Relaxed structures from a DFT study of O at the Σ9 (114)[1-10] symmetric tilt grain boundary in bcc Mo

They can include metastable forms and reference structures, such as a clean host or a free molecule. Learned potentials proposed many of the starting structures, and made any amorphous part.

A slab (144 Mo and 1 O atoms), relaxed in r2SCAN with the first 20 atoms held:
145
Lattice="8.9117 0 0 0 9.4523 0 0 0 38.85" pbc="T T F"
Mo 3.34 0.533 18.124
Mo 7.796 0.533 18.124
Mo 1.112 5.259 18.124
Mo 5.568 5.259 18.124
Mo 3.34 3.082 18.81
Mo 7.796 3.082 18.81
Mo 1.112 7.808 18.81
Mo 5.568 7.808 18.81
Mo 1.112 3.729 20.151
Mo 5.568 3.729 20.151
Mo 3.34 8.455 20.151
Mo 7.796 8.455 20.151
Mo 1.112 1.107 20.379
Mo 5.568 1.107 20.379
Mo 3.34 5.833 20.379
Mo 7.796 5.833 20.379
Mo 3.34 3.213 21.536
Mo 7.796 3.213 21.536
Mo 1.112 7.939 21.536
Mo 5.568 7.939 21.536
O 0.11 2.202 5.997
Mo 1.237 0.608 6.472
Mo 5.535 1.013 6.496
Mo 3.342 5.775 6.495
Mo 7.758 5.809 6.499
Mo 1.022 3.543 7.11
Mo 7.809 8.226 7.146
Mo 3.399 8.255 7.103
Mo 5.538 3.518 7.152
Mo 7.801 1.517 7.631
Mo 1.128 6.224 7.742
Mo 3.337 1.474 7.761
Mo 5.545 6.24 7.751
Mo 3.334 4.144 8.449
Mo 7.777 4.186 8.473
Mo 5.599 8.881 8.478
Mo 1.107 8.832 8.554
Mo 1.109 2.066 9.248
Mo 5.576 2.085 9.271
Mo 3.336 6.795 9.297
Mo 7.796 6.806 9.293
Mo 1.109 4.679 9.994
Mo 5.559 4.682 10.015
Mo 3.353 9.407 10.006
Mo 7.785 9.428 10.007
Mo 3.332 2.569 10.743
Mo 7.798 2.561 10.723
Mo 1.119 7.279 10.769
Mo 5.57 7.291 10.751
Mo 1.112 0.458 11.488
Mo 5.572 0.462 11.477
Mo 3.342 5.174 11.472
Mo 7.795 5.176 11.473
Mo 1.112 3.084 12.232
Mo 5.569 3.086 12.24
Mo 7.797 7.816 12.247
Mo 3.342 7.813 12.259
Mo 3.342 0.989 12.959
Mo 7.796 0.995 12.961
Mo 1.112 5.717 12.959
Mo 5.568 5.717 12.964
Mo 3.339 3.626 13.722
Mo 7.798 3.624 13.718
Mo 1.113 8.354 13.729
Mo 5.571 8.353 13.725
Mo 3.341 6.24 14.448
Mo 7.797 6.24 14.45
Mo 1.113 1.519 14.451
Mo 5.569 1.517 14.451
Mo 1.113 4.137 15.201
Mo 5.571 4.137 15.202
Mo 3.342 8.866 15.208
Mo 7.797 8.865 15.204
Mo 3.342 2.018 15.925
Mo 7.798 2.018 15.926
Mo 1.113 6.743 15.928
Mo 5.569 6.743 15.929
Mo 3.341 4.674 16.703
Mo 7.798 4.674 16.701
Mo 1.114 9.401 16.703
Mo 5.57 9.401 16.702
Mo 1.114 2.555 17.426
Mo 5.57 2.555 17.426
Mo 3.341 7.282 17.424
Mo 7.798 7.28 17.425
Mo 3.34 0.647 22.167
Mo 7.796 0.647 22.167
Mo 1.112 5.373 22.167
Mo 5.568 5.373 22.167
Mo 1.113 2.684 22.932
Mo 5.569 2.684 22.932
Mo 3.341 7.41 22.931
Mo 7.797 7.41 22.932
Mo 1.113 0.083 23.63
Mo 5.568 0.083 23.63
Mo 3.341 4.809 23.63
Mo 7.796 4.81 23.63
Mo 3.339 2.155 24.424
Mo 7.795 2.155 24.423
Mo 1.111 6.881 24.424
Mo 5.567 6.881 24.424
Mo 1.111 4.278 25.135
Mo 5.567 4.278 25.135
Mo 3.339 9.004 25.135
Mo 7.795 9.004 25.135
Mo 1.111 1.646 25.885
Mo 5.567 1.646 25.885
Mo 3.339 6.372 25.885
Mo 7.795 6.372 25.885
Mo 3.339 3.756 26.596
Mo 7.795 3.756 26.596
Mo 1.111 8.482 26.596
Mo 5.567 8.482 26.596
Mo 3.339 1.113 27.388
Mo 7.795 1.113 27.388
Mo 1.111 5.839 27.388
Mo 5.567 5.839 27.388
Mo 1.11 3.229 28.105
Mo 5.566 3.229 28.105
Mo 3.338 7.955 28.105
Mo 7.794 7.955 28.105
Mo 1.109 0.617 28.848
Mo 5.565 0.617 28.848
Mo 3.337 5.343 28.848
Mo 7.793 5.343 28.848
Mo 3.339 2.735 29.562
Mo 7.795 2.735 29.562
Mo 1.111 7.461 29.562
Mo 5.567 7.461 29.562
Mo 3.339 0.069 30.402
Mo 7.794 0.069 30.402
Mo 1.111 4.795 30.402
Mo 5.566 4.795 30.402
Mo 1.11 2.155 31.094
Mo 5.566 2.155 31.094
Mo 3.338 6.881 31.094
Mo 7.794 6.881 31.094
Mo 3.337 4.172 31.713
Mo 7.793 4.172 31.713
Mo 1.109 8.898 31.713
Mo 5.565 8.898 31.713
Mo 3.338 1.713 32.356
Mo 7.794 1.713 32.356
Mo 1.11 6.44 32.356
Mo 5.566 6.439 32.356

A slab (144 Mo and 1 O atoms), relaxed in r2SCAN with the first 20 atoms held:
145
Lattice="8.9117 0 0 0 9.4523 0 0 0 38.85" pbc="T T F"
Mo 3.34 0.533 18.124
Mo 7.796 0.533 18.124
Mo 1.112 5.259 18.124
Mo 5.568 5.259 18.124
Mo 3.34 3.082 18.81
Mo 7.796 3.082 18.81
Mo 1.112 7.808 18.81
Mo 5.568 7.808 18.81
Mo 1.112 3.729 20.151
Mo 5.568 3.729 20.151
Mo 3.34 8.455 20.151
Mo 7.796 8.455 20.151
Mo 1.112 1.107 20.379
Mo 5.568 1.107 20.379
Mo 3.34 5.833 20.379
Mo 7.796 5.833 20.379
Mo 3.34 3.213 21.536
Mo 7.796 3.213 21.536
Mo 1.112 7.939 21.536
Mo 5.568 7.939 21.536
Mo 1.112 1.048 6.496
Mo 5.567 1.048 6.496
Mo 3.34 5.774 6.496
Mo 7.795 5.774 6.496
Mo 1.11 3.506 7.136
Mo 5.566 3.506 7.136
Mo 3.338 8.232 7.136
Mo 7.794 8.232 7.136
Mo 3.338 1.494 7.758
Mo 7.794 1.494 7.758
Mo 1.11 6.22 7.758
Mo 5.566 6.22 7.758
Mo 3.339 4.134 8.453
Mo 7.795 4.134 8.453
Mo 1.111 8.861 8.453
Mo 5.567 8.861 8.453
Mo 1.111 2.073 9.286
Mo 5.567 2.073 9.286
Mo 3.339 6.8 9.286
Mo 7.795 6.8 9.286
Mo 1.11 4.681 10.005
Mo 5.566 4.681 10.005
Mo 3.338 9.407 10.005
Mo 7.794 9.407 10.005
Mo 3.339 2.568 10.749
Mo 7.795 2.568 10.749
Mo 1.111 7.294 10.749
Mo 5.567 7.294 10.749
Mo 1.111 0.454 11.473
Mo 5.567 0.454 11.473
Mo 3.339 5.18 11.473
Mo 7.795 5.18 11.473
Mo 1.111 3.087 12.247
Mo 5.567 3.087 12.247
Mo 3.339 7.814 12.247
Mo 7.795 7.814 12.247
Mo 3.339 0.989 12.961
Mo 7.795 0.989 12.961
Mo 1.111 5.715 12.961
Mo 5.567 5.715 12.961
Mo 3.339 3.627 13.723
Mo 7.795 3.627 13.723
Mo 1.111 8.353 13.724
Mo 5.567 8.353 13.723
Mo 1.112 1.515 14.447
Mo 5.568 1.515 14.448
Mo 3.34 6.242 14.447
Mo 7.795 6.242 14.447
Mo 1.112 4.14 15.204
Mo 5.568 4.14 15.204
Mo 3.34 8.866 15.204
Mo 7.796 8.866 15.204
Mo 3.341 2.018 15.926
Mo 7.796 2.018 15.926
Mo 1.113 6.744 15.926
Mo 5.569 6.744 15.926
Mo 3.341 4.675 16.703
Mo 7.797 4.675 16.703
Mo 1.113 9.401 16.703
Mo 5.569 9.402 16.703
Mo 1.113 2.555 17.424
Mo 5.569 2.556 17.424
Mo 3.341 7.282 17.424
Mo 7.797 7.282 17.424
Mo 3.339 0.648 22.167
Mo 7.795 0.648 22.167
Mo 1.112 5.372 22.168
Mo 5.567 5.372 22.166
Mo 1.112 2.684 22.933
Mo 5.567 2.684 22.933
Mo 3.341 7.408 22.929
Mo 7.796 7.407 22.93
Mo 1.112 0.084 23.63
Mo 5.568 0.084 23.626
Mo 3.339 4.809 23.632
Mo 7.796 4.806 23.633
Mo 3.338 2.156 24.422
Mo 7.794 2.157 24.421
Mo 1.109 6.879 24.421
Mo 5.567 6.88 24.422
Mo 1.109 4.276 25.142
Mo 5.57 4.277 25.137
Mo 3.336 9.004 25.134
Mo 7.795 9.006 25.13
Mo 5.565 1.647 25.887
Mo 1.111 1.653 25.886
Mo 3.339 6.376 25.882
Mo 7.794 6.377 25.889
Mo 3.338 3.756 26.604
Mo 7.795 3.754 26.611
Mo 1.111 8.487 26.597
Mo 5.564 8.484 26.586
Mo 3.336 1.123 27.386
Mo 7.796 1.118 27.376
Mo 1.113 5.836 27.389
Mo 5.564 5.835 27.389
Mo 1.108 3.223 28.133
Mo 5.575 3.232 28.112
Mo 7.788 7.941 28.084
Mo 3.337 7.955 28.104
Mo 1.119 0.638 28.846
Mo 5.554 0.618 28.848
Mo 3.346 5.345 28.837
Mo 7.796 5.343 28.86
Mo 3.332 2.748 29.576
Mo 7.799 2.731 29.602
Mo 1.111 7.47 29.555
Mo 5.57 7.459 29.55
Mo 7.797 0.044 30.31
Mo 3.307 0.09 30.381
Mo 1.133 4.847 30.381
Mo 5.575 4.807 30.405
Mo 5.567 2.137 31.094
Mo 3.359 6.903 31.1
Mo 7.782 6.883 31.108
Mo 1.108 2.183 31.227
Mo 3.367 4.189 31.698
Mo 7.88 4.21 31.741
Mo 1.099 8.89 31.702
Mo 5.511 8.913 31.743
Mo 7.663 1.292 32.382
Mo 3.369 1.687 32.358
Mo 5.57 6.438 32.357
Mo 1.152 6.474 32.354
O 8.805 2.876 32.856

A slab (143 Mo and 1 O atoms), relaxed in r2SCAN with the first 20 atoms held:
144
Lattice="8.9117 0 0 0 9.4523 0 0 0 38.85" pbc="T T F"
Mo 3.34 0.533 18.124
Mo 7.796 0.533 18.124
Mo 1.112 5.259 18.124
Mo 5.568 5.259 18.124
Mo 3.34 3.082 18.81
Mo 7.796 3.082 18.81
Mo 1.112 7.808 18.81
Mo 5.568 7.808 18.81
Mo 1.112 3.729 20.151
Mo 5.568 3.729 20.151
Mo 3.34 8.455 20.151
Mo 7.796 8.455 20.151
Mo 1.112 1.107 20.379
Mo 5.568 1.107 20.379
Mo 3.34 5.833 20.379
Mo 7.796 5.833 20.379
Mo 3.34 3.213 21.536
Mo 7.796 3.213 21.536
Mo 1.112 7.939 21.536
Mo 5.568 7.939 21.536
Mo 1.112 1.049 6.496
Mo 5.567 1.049 6.496
Mo 3.34 5.776 6.496
Mo 7.795 5.776 6.496
Mo 1.11 3.508 7.136
Mo 5.566 3.508 7.136
Mo 3.338 8.234 7.136
Mo 7.794 8.234 7.136
Mo 3.338 1.495 7.758
Mo 7.794 1.495 7.759
Mo 1.11 6.221 7.759
Mo 5.566 6.221 7.758
Mo 3.339 4.136 8.453
Mo 7.795 4.136 8.453
Mo 1.111 8.862 8.453
Mo 5.567 8.862 8.453
Mo 1.111 2.075 9.286
Mo 5.567 2.075 9.286
Mo 3.339 6.801 9.286
Mo 7.795 6.801 9.286
Mo 1.11 4.682 10.005
Mo 5.566 4.682 10.005
Mo 3.338 9.408 10.005
Mo 7.794 9.408 10.005
Mo 3.339 2.569 10.749
Mo 7.795 2.569 10.749
Mo 1.111 7.295 10.749
Mo 5.567 7.295 10.749
Mo 1.111 0.455 11.473
Mo 5.567 0.455 11.473
Mo 3.339 5.181 11.473
Mo 7.795 5.181 11.473
Mo 1.111 3.089 12.247
Mo 5.567 3.088 12.247
Mo 3.339 7.815 12.247
Mo 7.795 7.815 12.247
Mo 3.339 0.99 12.961
Mo 7.795 0.99 12.961
Mo 1.111 5.716 12.961
Mo 5.567 5.716 12.961
Mo 3.339 3.628 13.723
Mo 7.795 3.628 13.723
Mo 1.111 8.354 13.724
Mo 5.567 8.354 13.724
Mo 1.112 1.516 14.447
Mo 5.567 1.516 14.447
Mo 3.34 6.242 14.447
Mo 7.795 6.242 14.447
Mo 1.112 4.141 15.204
Mo 5.568 4.141 15.204
Mo 3.34 8.867 15.204
Mo 7.796 8.867 15.204
Mo 3.341 2.019 15.926
Mo 7.796 2.019 15.926
Mo 1.113 6.745 15.926
Mo 5.569 6.745 15.926
Mo 3.341 4.676 16.702
Mo 7.797 4.676 16.703
Mo 1.113 9.402 16.703
Mo 5.569 9.402 16.703
Mo 1.113 2.556 17.424
Mo 5.569 2.556 17.424
Mo 3.341 7.282 17.424
Mo 7.797 7.282 17.424
Mo 3.34 0.647 22.169
Mo 7.797 0.647 22.167
Mo 1.114 5.372 22.169
Mo 5.569 5.374 22.163
Mo 1.114 2.685 22.932
Mo 5.568 2.684 22.93
Mo 3.341 7.41 22.928
Mo 7.798 7.409 22.93
Mo 1.113 0.082 23.632
Mo 5.569 0.084 23.628
Mo 3.341 4.81 23.637
Mo 7.798 4.809 23.633
Mo 3.339 2.157 24.424
Mo 7.798 2.155 24.423
Mo 1.113 6.881 24.418
Mo 5.568 6.882 24.418
Mo 1.111 4.275 25.14
Mo 5.569 4.28 25.13
Mo 3.339 9.003 25.141
Mo 7.798 9.008 25.133
Mo 1.109 1.652 25.885
Mo 5.57 1.653 25.883
Mo 3.337 6.371 25.879
Mo 7.798 6.379 25.883
Mo 3.335 3.747 26.607
Mo 7.799 3.757 26.608
Mo 1.114 8.488 26.605
Mo 5.567 8.486 26.596
Mo 3.342 1.112 27.384
Mo 7.8 1.119 27.39
Mo 1.117 5.84 27.382
Mo 5.559 5.842 27.376
Mo 1.115 3.215 28.13
Mo 5.565 3.231 28.081
Mo 3.34 7.967 28.119
Mo 7.794 7.956 28.1
Mo 5.566 0.629 28.843
Mo 3.338 5.344 28.848
Mo 7.778 5.351 28.832
Mo 1.113 0.633 28.86
Mo 3.352 2.716 29.589
Mo 7.789 2.726 29.569
Mo 1.101 7.469 29.563
Mo 5.566 7.47 29.566
Mo 3.327 0.049 30.365
Mo 7.807 0.077 30.383
Mo 1.086 4.826 30.367
Mo 5.578 4.811 30.378
Mo 5.597 2.158 31.025
Mo 3.331 6.865 31.082
Mo 7.779 6.9 31.1
Mo 1.138 2.165 31.284
Mo 7.766 4.209 31.69
Mo 1.098 8.882 31.684
Mo 5.552 8.927 31.665
Mo 3.259 4.105 31.755
Mo 7.744 1.735 32.343
Mo 1.099 6.402 32.328
Mo 5.521 6.36 32.322
O 2.296 2.848 32.736

A slab (144 Mo and 1 O atoms), relaxed in r2SCAN with the first 20 atoms held:
145
Lattice="8.9117 0 0 0 9.4523 0 0 0 38.85" pbc="T T F"
Mo 3.34 0.533 18.124
Mo 7.796 0.533 18.124
Mo 1.112 5.259 18.124
Mo 5.568 5.259 18.124
Mo 3.34 3.082 18.81
Mo 7.796 3.082 18.81
Mo 1.112 7.808 18.81
Mo 5.568 7.808 18.81
Mo 1.112 3.729 20.151
Mo 5.568 3.729 20.151
Mo 3.34 8.455 20.151
Mo 7.796 8.455 20.151
Mo 1.112 1.107 20.379
Mo 5.568 1.107 20.379
Mo 3.34 5.833 20.379
Mo 7.796 5.833 20.379
Mo 3.34 3.213 21.536
Mo 7.796 3.213 21.536
Mo 1.112 7.939 21.536
Mo 5.568 7.939 21.536
O 1.11 0.794 4.6
Mo 1.111 1.001 6.297
Mo 5.568 1.08 6.476
Mo 3.339 5.772 6.499
Mo 7.799 5.769 6.498
Mo 1.111 3.517 7.141
Mo 5.567 3.514 7.129
Mo 3.305 8.253 7.156
Mo 7.831 8.253 7.156
Mo 3.375 1.501 7.763
Mo 7.759 1.501 7.763
Mo 1.112 6.2 7.766
Mo 5.567 6.222 7.757
Mo 5.568 8.855 8.439
Mo 3.343 4.143 8.45
Mo 7.793 4.144 8.45
Mo 1.112 8.824 8.493
Mo 1.112 2.075 9.259
Mo 5.569 2.075 9.288
Mo 3.346 6.8 9.285
Mo 7.789 6.8 9.285
Mo 1.111 4.688 10.004
Mo 5.567 4.683 10.002
Mo 3.34 9.412 10.004
Mo 7.794 9.412 10.005
Mo 3.337 2.569 10.747
Mo 7.799 2.569 10.748
Mo 5.568 7.295 10.748
Mo 1.112 7.297 10.751
Mo 1.112 0.456 11.472
Mo 5.568 0.454 11.468
Mo 3.339 5.18 11.474
Mo 7.796 5.18 11.474
Mo 1.112 3.085 12.241
Mo 5.568 3.088 12.244
Mo 3.339 7.814 12.247
Mo 7.797 7.814 12.246
Mo 3.341 0.99 12.959
Mo 7.794 0.99 12.959
Mo 1.112 5.715 12.964
Mo 5.567 5.717 12.96
Mo 3.34 3.627 13.725
Mo 7.796 3.627 13.725
Mo 1.112 8.354 13.72
Mo 5.568 8.354 13.724
Mo 1.112 1.517 14.446
Mo 5.568 1.516 14.446
Mo 3.34 6.243 14.448
Mo 7.796 6.243 14.448
Mo 1.113 4.141 15.202
Mo 5.569 4.141 15.201
Mo 3.34 8.867 15.204
Mo 7.797 8.867 15.204
Mo 3.341 2.021 15.925
Mo 7.797 2.021 15.925
Mo 1.113 6.746 15.928
Mo 5.569 6.745 15.927
Mo 3.341 4.676 16.704
Mo 7.797 4.676 16.704
Mo 1.113 9.403 16.702
Mo 5.569 9.402 16.703
Mo 1.113 2.555 17.425
Mo 5.569 2.556 17.424
Mo 3.341 7.282 17.424
Mo 7.798 7.283 17.424
Mo 3.34 0.647 22.167
Mo 7.796 0.647 22.167
Mo 1.112 5.373 22.167
Mo 5.568 5.373 22.167
Mo 1.113 2.684 22.932
Mo 5.569 2.684 22.932
Mo 3.341 7.41 22.932
Mo 7.797 7.41 22.932
Mo 1.113 0.084 23.63
Mo 5.569 0.084 23.63
Mo 3.341 4.81 23.63
Mo 7.796 4.81 23.63
Mo 3.339 2.155 24.424
Mo 7.795 2.155 24.424
Mo 1.111 6.881 24.424
Mo 5.567 6.881 24.424
Mo 1.111 4.278 25.135
Mo 5.567 4.278 25.135
Mo 3.339 9.004 25.135
Mo 7.795 9.004 25.135
Mo 1.111 1.647 25.885
Mo 5.567 1.647 25.885
Mo 3.339 6.373 25.885
Mo 7.795 6.373 25.885
Mo 3.339 3.757 26.597
Mo 7.795 3.757 26.597
Mo 1.111 8.483 26.597
Mo 5.567 8.483 26.597
Mo 3.339 1.114 27.388
Mo 7.795 1.114 27.388
Mo 1.111 5.84 27.388
Mo 5.567 5.84 27.388
Mo 1.11 3.23 28.105
Mo 5.566 3.23 28.105
Mo 3.338 7.956 28.105
Mo 7.794 7.956 28.105
Mo 1.109 0.618 28.848
Mo 5.565 0.618 28.848
Mo 3.337 5.344 28.848
Mo 7.793 5.344 28.848
Mo 3.339 2.736 29.562
Mo 7.795 2.736 29.562
Mo 1.111 7.462 29.562
Mo 5.567 7.462 29.562
Mo 3.338 0.07 30.402
Mo 7.794 0.07 30.402
Mo 1.111 4.796 30.402
Mo 5.566 4.797 30.402
Mo 1.11 2.156 31.094
Mo 5.566 2.156 31.094
Mo 3.338 6.882 31.094
Mo 7.794 6.882 31.094
Mo 3.337 4.173 31.714
Mo 7.793 4.173 31.714
Mo 1.109 8.899 31.714
Mo 5.565 8.899 31.714
Mo 3.338 1.715 32.357
Mo 7.794 1.715 32.357
Mo 1.11 6.441 32.357
Mo 5.566 6.441 32.357
